Relaxed structures from a DFT study of C substituting for Si at the Σ9 (221)[1-10] symmetric tilt grain boundary in fluorite CoSi2

They can include metastable forms and reference structures, such as a clean host or a free molecule. Learned potentials proposed many of the starting structures, and made any amorphous part.

A periodic cell (CCo84Si167), relaxed in r2SCAN with the first 42 atoms held:
252
Lattice="11.276 0 0 0 11.276 0 0 0 24.9794" pbc="T T T"
Si 0.94 6.16 0.242
Si 4.698 6.16 0.242
Si 8.457 6.16 0.242
Co 2.819 4.987 0.597
Co 6.578 4.987 0.597
Co 10.336 4.987 0.597
Si 0.94 3.656 0.816
Si 4.698 3.656 0.816
Si 8.457 3.656 0.816
Si 2.819 9.243 1.074
Si 6.578 9.243 1.074
Si 10.336 9.243 1.074
Co 0.94 8.095 1.354
Co 4.698 8.095 1.354
Co 8.457 8.095 1.354
Si 2.819 6.859 1.876
Si 6.578 6.859 1.876
Si 10.336 6.859 1.876
Si 0.94 1.265 1.994
Si 4.698 1.265 1.994
Si 8.457 1.265 1.994
Si 0.94 6.903 22.986
Si 4.698 6.903 22.986
Si 8.457 6.903 22.986
Si 2.819 1.221 23.104
Si 6.578 1.221 23.104
Si 10.336 1.221 23.104
Co 0.94 2.457 23.626
Co 4.698 2.457 23.626
Co 8.457 2.457 23.626
Si 2.819 3.605 23.905
Si 6.578 3.605 23.905
Si 10.336 3.605 23.905
Si 0.94 9.294 24.164
Si 4.698 9.294 24.164
Si 8.457 9.294 24.164
Co 2.819 10.625 24.382
Co 6.578 10.625 24.382
Co 10.336 10.625 24.382
Si 0.94 0.522 24.738
Si 4.698 0.522 24.738
Si 8.457 0.522 24.738
Co 2.819 0.004 2.103
Co 6.578 0.003 2.105
Co 10.338 0.002 2.106
Si 0.94 9.982 2.722
Si 4.697 9.983 2.716
Si 8.457 9.984 2.717
Si 2.815 4.39 2.756
Si 6.577 4.382 2.75
Si 10.335 4.383 2.752
Co 0.938 3.136 3.115
Co 4.695 3.136 3.111
Co 8.457 3.134 3.114
Si 2.817 1.872 3.58
Si 6.576 1.872 3.579
Si 10.337 1.87 3.583
Si 0.935 7.503 3.621
Si 4.695 7.501 3.617
Si 8.454 7.499 3.617
Co 2.814 6.273 4.088
Co 6.574 6.263 4.075
Co 10.331 6.264 4.08
Si 2.817 10.666 4.415
Si 6.576 10.666 4.415
Si 10.337 10.667 4.417
Si 0.936 5.002 4.513
Si 4.692 5.002 4.509
Si 8.452 4.996 4.514
Co 0.938 9.42 4.894
Co 4.697 9.416 4.881
Co 8.458 9.417 4.883
Si 0.939 2.529 5.367
Si 4.695 2.526 5.361
Si 8.457 2.52 5.364
Si 2.817 8.156 5.406
Si 6.578 8.155 5.377
Si 10.337 8.154 5.385
Co 2.817 1.261 5.773
Co 6.577 1.263 5.771
Co 10.342 1.258 5.779
Si 4.698 0.007 6.225
Si 8.457 0.007 6.225
Si 0.944 0.004 6.253
Si 6.57 5.62 6.269
Si 10.326 5.624 6.281
Si 2.814 5.658 6.294
Co 0.94 4.379 6.743
Co 4.685 4.374 6.734
Co 8.44 4.358 6.746
Si 0.934 8.785 7.11
Si 4.706 8.772 7.088
Si 8.464 8.766 7.096
Si 2.811 3.105 7.165
Si 6.557 3.099 7.175
Si 10.333 3.114 7.152
Co 2.817 7.548 7.646
Co 6.579 7.502 7.585
Co 10.339 7.51 7.602
Si 2.83 0.639 7.997
Si 6.579 0.635 7.993
Si 10.346 0.644 8.01
Si 8.458 6.25 8.065
Si 0.945 6.265 8.072
Si 4.692 6.26 8.059
Co 4.715 10.647 8.418
Co 8.468 10.658 8.424
Co 0.955 10.657 8.47
Si 6.615 9.4 8.84
Si 8.414 3.734 8.938
Si 0.934 3.772 8.939
Si 4.664 3.759 8.925
Si 2.824 9.441 8.916
Si 10.336 9.415 8.879
Co 2.803 2.466 9.443
Co 10.322 2.513 9.412
Co 6.487 2.452 9.465
Si 0.897 1.257 9.805
Si 8.444 1.254 9.762
Si 6.577 6.915 9.754
Si 10.338 6.928 9.769
Si 2.832 7.002 9.815
Si 4.621 1.165 9.9
Co 8.444 5.633 10.343
Co 4.663 5.664 10.339
Co 0.972 5.699 10.372
Si 2.811 4.38 10.487
Si 6.543 4.403 10.481
Si 10.349 4.414 10.502
Si 4.794 9.964 10.501
Si 8.462 10.022 10.615
Si 0.951 10.061 10.649
Co 6.601 8.789 11.112
Co 10.379 8.808 11.136
Si 8.489 7.647 11.415
Si 4.701 7.653 11.436
Co 2.902 9.082 11.398
Si 1.024 7.717 11.456
Si 2.763 1.903 11.687
Si 6.521 1.916 11.684
Si 10.28 1.945 11.691
Co 8.355 0.608 11.907
Co 0.892 0.581 11.971
Co 4.189 0.105 12.095
C 2.377 10.757 12.11
Si 6.455 10.714 12.276
Si 10.235 10.737 12.27
Si 2.844 5.071 12.718
Si 6.621 5.062 12.726
Si 10.382 5.088 12.749
Co 4.732 6.227 13.065
Co 8.484 6.249 13.08
Co 0.987 6.271 13.073
Si 2.873 7.573 13.317
Si 6.603 7.578 13.294
Si 10.365 7.582 13.306
Si 4.678 1.871 13.463
Si 0.928 2.015 13.593
Si 8.49 2.002 13.57
Co 2.852 3.106 13.789
Co 6.534 3.074 13.77
Co 10.345 3.168 13.876
Si 2.873 10.095 13.982
Si 0.975 4.393 14.348
Si 4.706 4.356 14.343
Si 8.436 4.365 14.349
Si 6.637 9.984 14.496
Si 10.366 9.991 14.495
Co 4.756 11.21 14.628
Co 0.951 11.255 14.624
Co 8.497 11.254 14.607
Si 2.853 1.216 15.193
Si 6.596 1.257 15.21
Si 10.357 1.276 15.223
Si 0.985 6.914 15.209
Si 4.716 6.897 15.197
Si 8.489 6.87 15.223
Co 2.856 8.248 15.488
Co 6.612 8.109 15.591
Co 10.363 8.115 15.601
Si 0.98 9.411 16.046
Si 2.84 3.749 16.066
Si 6.577 3.752 16.064
Si 10.368 3.779 16.113
Si 4.73 9.392 16.069
Si 8.489 9.381 16.073
Co 0.985 5.025 16.536
Co 4.701 5.014 16.525
Co 8.461 4.983 16.539
Si 0.962 0.604 16.899
Si 4.718 0.597 16.899
Si 8.479 0.607 16.907
Si 2.847 6.317 16.934
Si 6.591 6.253 16.982
Si 10.352 6.251 16.982
Co 2.84 1.857 17.357
Co 6.594 1.864 17.367
Co 10.358 1.864 17.382
Si 6.594 8.739 17.836
Si 10.36 8.742 17.837
Si 2.839 8.769 17.794
Si 0.964 3.13 17.861
Si 4.713 3.13 17.86
Si 8.472 3.115 17.876
Co 0.954 10.011 18.252
Co 4.721 10.009 18.262
Co 8.474 10.009 18.253
Si 0.957 5.639 18.74
Si 4.708 5.633 18.734
Si 8.467 5.631 18.738
Si 2.836 11.264 18.703
Si 6.594 11.268 18.709
Si 10.352 11.265 18.711
Co 2.834 6.907 19.172
Co 6.588 6.885 19.206
Co 10.348 6.884 19.206
Si 2.831 2.512 19.577
Si 6.586 2.51 19.583
Si 10.349 2.512 19.592
Si 0.949 8.157 19.614
Si 4.713 8.158 19.618
Si 8.468 8.153 19.619
Co 0.952 3.774 20.084
Co 4.706 3.772 20.083
Co 8.466 3.77 20.09
Si 2.828 5.032 20.545
Si 0.948 10.638 20.475
Si 4.707 10.639 20.478
Si 8.465 10.636 20.475
Si 6.584 5.019 20.561
Si 10.345 5.019 20.562
Co 2.825 0.63 20.899
Co 6.585 0.628 20.904
Co 10.344 0.626 20.907
Si 0.946 1.862 21.361
Si 4.703 1.861 21.361
Si 8.463 1.859 21.363
Si 2.824 7.505 21.382
Si 6.581 7.504 21.396
Si 10.341 7.504 21.396
Co 0.945 8.77 21.863
Co 4.701 8.77 21.866
Co 8.46 8.77 21.866
Si 2.822 10.02 22.229
Si 6.58 10.019 22.23
Si 10.34 10.017 22.231
Si 0.944 4.343 22.254
Si 4.701 4.342 22.253
Si 8.46 4.343 22.259
Co 2.821 5.638 22.857
Co 6.579 5.638 22.871
Co 10.338 5.638 22.871

A periodic cell (CCo84Si167), relaxed in r2SCAN with the first 42 atoms held:
252
Lattice="11.276 0 0 0 11.276 0 0 0 24.9794" pbc="T T T"
Si 0.94 6.16 0.242
Si 4.698 6.16 0.242
Si 8.457 6.16 0.242
Co 2.819 4.987 0.597
Co 6.578 4.987 0.597
Co 10.336 4.987 0.597
Si 0.94 3.656 0.816
Si 4.698 3.656 0.816
Si 8.457 3.656 0.816
Si 2.819 9.243 1.074
Si 6.578 9.243 1.074
Si 10.336 9.243 1.074
Co 0.94 8.095 1.354
Co 4.698 8.095 1.354
Co 8.457 8.095 1.354
Si 2.819 6.859 1.876
Si 6.578 6.859 1.876
Si 10.336 6.859 1.876
Si 0.94 1.265 1.994
Si 4.698 1.265 1.994
Si 8.457 1.265 1.994
Si 0.94 6.903 22.986
Si 4.698 6.903 22.986
Si 8.457 6.903 22.986
Si 2.819 1.221 23.104
Si 6.578 1.221 23.104
Si 10.336 1.221 23.104
Co 0.94 2.457 23.626
Co 4.698 2.457 23.626
Co 8.457 2.457 23.626
Si 2.819 3.605 23.905
Si 6.578 3.605 23.905
Si 10.336 3.605 23.905
Si 0.94 9.294 24.164
Si 4.698 9.294 24.164
Si 8.457 9.294 24.164
Co 2.819 10.625 24.382
Co 6.578 10.625 24.382
Co 10.336 10.625 24.382
Si 0.94 0.522 24.738
Si 4.698 0.522 24.738
Si 8.457 0.522 24.738
Co 2.82 0.003 2.105
Co 6.58 0.002 2.11
Co 10.335 0.002 2.11
Si 0.938 9.987 2.714
Si 4.701 9.987 2.713
Si 8.458 9.982 2.725
Si 2.82 4.387 2.75
Si 6.578 4.388 2.751
Si 10.337 4.388 2.751
Co 0.94 3.136 3.112
Co 4.7 3.136 3.112
Co 8.458 3.137 3.111
Si 2.82 1.873 3.578
Si 6.581 1.873 3.582
Si 10.335 1.873 3.582
Si 0.938 7.509 3.615
Si 4.702 7.509 3.615
Si 8.458 7.505 3.62
Co 2.82 6.277 4.069
Co 6.578 6.273 4.077
Co 10.338 6.273 4.077
Si 2.822 10.669 4.412
Si 6.586 10.672 4.421
Si 10.334 10.673 4.421
Si 0.943 5.008 4.498
Si 4.698 5.008 4.498
Si 8.458 5.008 4.498
Co 0.938 9.428 4.88
Co 4.706 9.427 4.88
Co 8.461 9.416 4.9
Si 0.941 2.529 5.358
Si 4.707 2.528 5.357
Si 8.461 2.533 5.363
Si 2.823 8.175 5.366
Si 6.58 8.159 5.393
Si 10.342 8.16 5.394
Co 2.824 1.26 5.772
Co 6.587 1.268 5.78
Co 10.337 1.268 5.78
Si 0.94 0.014 6.229
Si 4.709 0.014 6.228
Si 8.463 0.006 6.248
Si 6.578 5.643 6.273
Si 10.347 5.644 6.274
Si 2.825 5.662 6.262
Co 0.956 4.385 6.722
Co 4.694 4.385 6.722
Co 8.463 4.389 6.721
Si 2.825 3.119 7.108
Si 6.582 3.131 7.146
Si 10.346 3.131 7.147
Si 0.943 8.8 7.097
Si 4.71 8.8 7.096
Si 8.465 8.771 7.125
Co 6.564 7.516 7.613
Co 10.366 7.517 7.614
Co 2.827 7.563 7.577
Si 2.829 0.667 8.011
Si 6.595 0.661 8.015
Si 10.338 0.662 8.015
Si 0.979 6.268 8.05
Si 4.676 6.269 8.048
Si 8.466 6.282 8.044
Co 0.94 10.673 8.431
Co 4.718 10.672 8.431
Co 8.467 10.657 8.457
Si 0.989 3.796 8.912
Si 4.667 3.797 8.912
Si 8.466 3.784 8.92
Si 6.585 9.415 8.905
Si 10.351 9.415 8.905
Si 2.829 9.464 8.881
Co 6.575 2.549 9.412
Co 10.358 2.549 9.411
Co 2.829 2.576 9.404
Si 0.962 1.286 9.738
Si 4.697 1.285 9.739
Si 2.83 7.053 9.73
Si 8.467 1.288 9.762
Si 6.523 6.904 9.777
Si 10.413 6.904 9.778
C 2.837 4.278 10.228
Co 1.163 5.588 10.335
Co 4.498 5.59 10.333
Co 8.468 5.68 10.275
Si 6.543 4.464 10.496
Si 10.394 4.463 10.496
Si 8.47 10.003 10.647
Si 0.951 10.064 10.629
Si 4.713 10.063 10.629
Co 6.551 8.756 11.181
Co 10.39 8.757 11.181
Co 2.832 8.871 11.16
Si 0.998 7.608 11.444
Si 4.666 7.608 11.443
Si 8.471 7.642 11.416
Si 6.61 1.993 11.701
Si 10.327 1.994 11.701
Si 2.832 2.065 11.687
Co 8.469 0.621 11.89
Co 0.957 0.69 11.882
Co 4.704 0.688 11.883
Si 2.833 4.863 12.005
Si 6.572 10.749 12.231
Si 10.368 10.75 12.231
Si 2.83 10.808 12.266
Si 6.559 5.017 12.761
Si 10.388 5.019 12.761
Co 1.143 6.087 13.035
Co 4.525 6.085 13.032
Co 8.473 6.205 13.055
Si 6.52 7.478 13.287
Si 10.422 7.48 13.288
Si 2.834 7.642 13.269
Si 4.68 2.049 13.567
Si 8.472 1.978 13.584
Si 0.988 2.051 13.566
Co 2.834 3.366 13.742
Co 6.601 3.114 13.921
Co 10.342 3.115 13.919
Si 0.896 4.356 14.437
Si 4.77 4.356 14.437
Si 8.47 4.359 14.378
Si 2.832 9.965 14.461
Si 6.563 9.984 14.452
Si 10.378 9.985 14.451
Co 0.988 0.005 14.58
Co 4.676 0.004 14.583
Co 8.47 11.213 14.6
Si 6.59 1.231 15.227
Si 10.348 1.231 15.226
Si 2.832 1.337 15.18
Si 0.964 6.838 15.192
Si 4.699 6.837 15.19
Si 8.471 6.864 15.201
Co 6.566 8.093 15.544
Co 10.372 8.095 15.545
Co 2.831 8.094 15.574
Si 8.467 9.346 16.035
Si 0.958 9.384 16.043
Si 4.702 9.383 16.044
Si 2.831 3.78 16.108
Si 6.6 3.75 16.147
Si 10.339 3.751 16.146
Co 0.945 4.997 16.589
Co 4.716 4.997 16.59
Co 8.468 5.003 16.563
Si 0.958 0.595 16.898
Si 4.701 0.595 16.899
Si 8.468 0.576 16.902
Si 2.829 6.257 16.999
Si 6.587 6.263 16.988
Si 10.347 6.263 16.988
Co 6.587 1.829 17.39
Co 10.346 1.83 17.39
Co 2.828 1.861 17.354
Si 2.828 8.731 17.829
Si 6.582 8.724 17.81
Si 10.348 8.725 17.81
Si 0.944 3.101 17.888
Si 4.711 3.101 17.888
Si 8.466 3.1 17.885
Co 0.948 9.997 18.236
Co 4.704 9.996 18.236
Co 8.464 9.977 18.234
Si 6.588 11.235 18.715
Si 10.339 11.236 18.714
Si 2.825 11.263 18.699
Si 0.948 5.638 18.772
Si 4.704 5.638 18.773
Si 8.464 5.634 18.758
Co 2.825 6.89 19.219
Co 6.584 6.888 19.213
Co 10.343 6.889 19.213
Si 2.825 2.502 19.583
Si 6.585 2.5 19.598
Si 10.341 2.5 19.598
Si 8.461 8.148 19.623
Si 0.944 8.156 19.621
Si 4.705 8.155 19.621
Co 0.944 3.763 20.097
Co 4.705 3.762 20.097
Co 8.462 3.766 20.094
Si 0.944 10.63 20.465
Si 4.702 10.629 20.465
Si 8.46 10.625 20.463
Si 2.823 5.013 20.569
Si 6.582 5.018 20.568
Si 10.339 5.018 20.568
Co 2.822 0.62 20.899
Co 6.582 0.614 20.906
Co 10.337 0.615 20.906
Si 0.941 1.849 21.365
Si 4.701 1.849 21.366
Si 8.459 1.85 21.365
Si 2.821 7.508 21.404
Si 6.58 7.505 21.401
Si 10.339 7.505 21.401
Co 0.942 8.771 21.868
Co 4.699 8.771 21.868
Co 8.458 8.77 21.868
Si 2.819 10.019 22.231
Si 6.578 10.014 22.234
Si 10.336 10.014 22.234
Si 0.942 4.341 22.262
Si 4.7 4.341 22.263
Si 8.459 4.342 22.262
Co 2.82 5.639 22.869
Co 6.578 5.639 22.872
Co 10.338 5.639 22.873

A periodic cell (CCo84Si167), relaxed in r2SCAN with the first 42 atoms held:
252
Lattice="11.276 0 0 0 11.276 0 0 0 24.9794" pbc="T T T"
Si 0.94 6.16 0.242
Si 4.698 6.16 0.242
Si 8.457 6.16 0.242
Co 2.819 4.987 0.597
Co 6.578 4.987 0.597
Co 10.336 4.987 0.597
Si 0.94 3.656 0.816
Si 4.698 3.656 0.816
Si 8.457 3.656 0.816
Si 2.819 9.243 1.074
Si 6.578 9.243 1.074
Si 10.336 9.243 1.074
Co 0.94 8.095 1.354
Co 4.698 8.095 1.354
Co 8.457 8.095 1.354
Si 2.819 6.859 1.876
Si 6.578 6.859 1.876
Si 10.336 6.859 1.876
Si 0.94 1.265 1.994
Si 4.698 1.265 1.994
Si 8.457 1.265 1.994
Si 0.94 6.903 22.986
Si 4.698 6.903 22.986
Si 8.457 6.903 22.986
Si 2.819 1.221 23.104
Si 6.578 1.221 23.104
Si 10.336 1.221 23.104
Co 0.94 2.457 23.626
Co 4.698 2.457 23.626
Co 8.457 2.457 23.626
Si 2.819 3.605 23.905
Si 6.578 3.605 23.905
Si 10.336 3.605 23.905
Si 0.94 9.294 24.164
Si 4.698 9.294 24.164
Si 8.457 9.294 24.164
Co 2.819 10.625 24.382
Co 6.578 10.625 24.382
Co 10.336 10.625 24.382
Si 0.94 0.522 24.738
Si 4.698 0.522 24.738
Si 8.457 0.522 24.738
Co 2.819 0.002 2.104
Co 6.579 0.004 2.105
Co 10.339 0.002 2.108
Si 0.941 9.984 2.735
Si 4.699 9.984 2.714
Si 8.459 9.984 2.715
Si 2.821 4.393 2.753
Si 6.579 4.387 2.751
Si 10.336 4.394 2.753
Co 0.941 3.144 3.102
Co 4.701 3.141 3.109
Co 8.458 3.141 3.11
Si 2.82 1.879 3.571
Si 6.58 1.877 3.576
Si 10.339 1.878 3.575
Si 0.941 7.527 3.636
Si 4.701 7.502 3.617
Si 8.456 7.503 3.619
Co 2.818 6.278 4.08
Co 6.579 6.262 4.081
Co 10.339 6.279 4.081
Si 2.829 10.677 4.41
Si 6.581 10.672 4.409
Si 10.332 10.679 4.414
Si 0.941 5.011 4.508
Si 4.696 5.006 4.515
Si 8.463 5.007 4.516
Co 4.705 9.42 4.881
Co 8.458 9.421 4.884
Co 0.943 9.456 4.934
Si 0.944 2.537 5.336
Si 4.706 2.535 5.352
Si 8.459 2.536 5.354
Si 2.822 8.169 5.386
Si 6.582 8.154 5.38
Si 10.341 8.17 5.387
Co 2.831 1.27 5.759
Co 6.584 1.272 5.773
Co 10.337 1.271 5.766
Si 4.721 0.005 6.216
Si 8.45 0.007 6.221
Si 0.947 0.043 6.278
Si 6.58 5.622 6.281
Si 2.814 5.672 6.285
Si 10.348 5.673 6.285
Co 0.943 4.379 6.731
Co 4.678 4.372 6.751
Co 8.484 4.376 6.751
Si 2.819 3.112 7.142
Si 6.583 3.124 7.147
Si 10.342 3.118 7.143
Si 4.713 8.776 7.098
Si 8.455 8.779 7.101
Si 0.948 8.878 7.161
Co 6.583 7.515 7.591
Co 2.803 7.578 7.614
Co 10.367 7.581 7.615
Si 2.907 0.639 7.921
Si 10.278 0.65 7.937
Si 6.588 0.64 8
Si 0.947 6.286 8.044
Si 4.689 6.279 8.052
Si 8.479 6.282 8.053
Co 4.715 10.652 8.432
Co 8.465 10.655 8.437
Co 0.956 10.968 8.624
Si 4.67 3.712 8.926
Si 8.489 3.719 8.929
Si 0.941 3.767 8.879
Si 6.59 9.408 8.888
Si 2.818 9.461 8.902
Si 10.358 9.465 8.901
C 0.923 1.564 9.283
Co 6.58 2.495 9.412
Co 2.665 2.355 9.451
Co 10.479 2.38 9.46
Si 4.712 1.248 9.784
Si 8.452 1.252 9.785
Si 6.581 6.904 9.755
Si 2.821 6.956 9.771
Si 10.349 6.952 9.771
Co 0.95 5.635 10.302
Co 4.669 5.624 10.315
Co 8.488 5.631 10.314
Si 2.806 4.362 10.449
Si 6.581 4.409 10.48
Si 10.356 4.381 10.456
Si 0.948 9.979 10.623
Si 4.713 10.026 10.633
Si 8.462 10.027 10.639
Co 0.938 0.969 11.036
Co 6.587 8.778 11.128
Co 2.805 8.843 11.184
Co 10.372 8.836 11.177
Si 0.951 7.618 11.424
Si 4.689 7.638 11.417
Si 8.486 7.64 11.418
Si 6.581 1.921 11.707
Si 2.906 2.074 11.743
Si 10.256 2.076 11.749
Co 4.644 0.597 11.935
Co 8.512 0.602 11.938
Si 2.612 10.872 12.196
Si 10.534 10.864 12.182
Si 6.58 10.719 12.258
Si 2.838 5.02 12.71
Si 6.595 5.035 12.746
Si 10.35 5.02 12.72
Co 0.956 6.202 13.058
Co 4.705 6.207 13.057
Co 8.48 6.209 13.058
Si 0.951 1.891 13.335
Si 2.837 7.55 13.293
Si 6.59 7.547 13.289
Si 10.347 7.548 13.292
Si 4.729 1.965 13.623
Si 8.454 1.966 13.628
Co 2.807 3.087 13.841
Co 10.374 3.087 13.847
Co 6.59 3.124 13.881
Si 0.953 4.329 14.352
Si 4.693 4.351 14.363
Si 8.486 4.352 14.364
Si 2.855 9.988 14.394
Si 10.336 9.993 14.392
Si 6.593 9.979 14.491
Co 0.96 11.228 14.491
Co 4.723 11.228 14.669
Co 8.463 11.229 14.672
Si 2.813 1.223 15.201
Si 10.373 1.221 15.201
Si 0.955 6.855 15.196
Si 4.707 6.852 15.203
Si 8.477 6.853 15.204
Si 6.59 1.244 15.251
Co 2.832 8.119 15.555
Co 6.591 8.086 15.579
Co 10.352 8.121 15.551
Si 0.954 9.376 16.02
Si 2.821 3.736 16.094
Si 10.36 3.737 16.097
Si 6.591 3.75 16.12
Si 4.714 9.358 16.07
Si 8.468 9.358 16.07
Co 0.952 4.993 16.543
Co 4.699 4.981 16.549
Co 8.48 4.982 16.55
Si 0.952 0.578 16.869
Si 4.709 0.586 16.926
Si 8.47 0.586 16.926
Si 6.588 6.236 16.985
Si 2.829 6.256 16.972
Si 10.35 6.257 16.971
Co 2.817 1.831 17.37
Co 6.588 1.848 17.406
Co 10.361 1.83 17.371
Si 2.827 8.726 17.813
Si 6.588 8.721 17.829
Si 10.348 8.726 17.812
Si 0.95 3.109 17.87
Si 4.698 3.099 17.875
Si 8.477 3.099 17.874
Co 0.949 9.995 18.223
Co 4.705 9.983 18.259
Co 8.468 9.983 18.259
Si 0.948 5.625 18.74
Si 4.702 5.623 18.744
Si 8.469 5.623 18.744
Si 2.826 11.242 18.711
Si 6.586 11.239 18.715
Si 10.345 11.241 18.711
Co 2.823 6.883 19.2
Co 6.585 6.873 19.209
Co 10.347 6.883 19.199
Si 2.821 2.498 19.585
Si 6.583 2.505 19.605
Si 10.346 2.499 19.585
Si 4.704 8.138 19.624
Si 8.463 8.138 19.624
Si 0.946 8.153 19.612
Co 0.945 3.763 20.086
Co 4.697 3.76 20.09
Co 8.467 3.76 20.09
Si 0.943 10.626 20.459
Si 4.701 10.627 20.477
Si 8.461 10.627 20.477
Si 2.821 5.017 20.56
Si 6.581 5.008 20.563
Si 10.342 5.017 20.56
Co 2.82 0.617 20.903
Co 6.58 0.616 20.909
Co 10.341 0.617 20.903
Si 4.698 1.849 21.364
Si 8.461 1.849 21.364
Si 0.941 1.852 21.364
Si 2.821 7.5 21.393
Si 6.58 7.498 21.397
Si 10.34 7.5 21.393
Co 0.942 8.769 21.862
Co 4.7 8.767 21.868
Co 8.459 8.767 21.867
Si 2.819 10.013 22.232
Si 6.579 10.011 22.235
Si 10.338 10.013 22.232
Si 0.942 4.34 22.255
Si 4.699 4.34 22.257
Si 8.46 4.34 22.257
Co 2.821 5.636 22.865
Co 6.579 5.635 22.869
Co 10.337 5.636 22.864
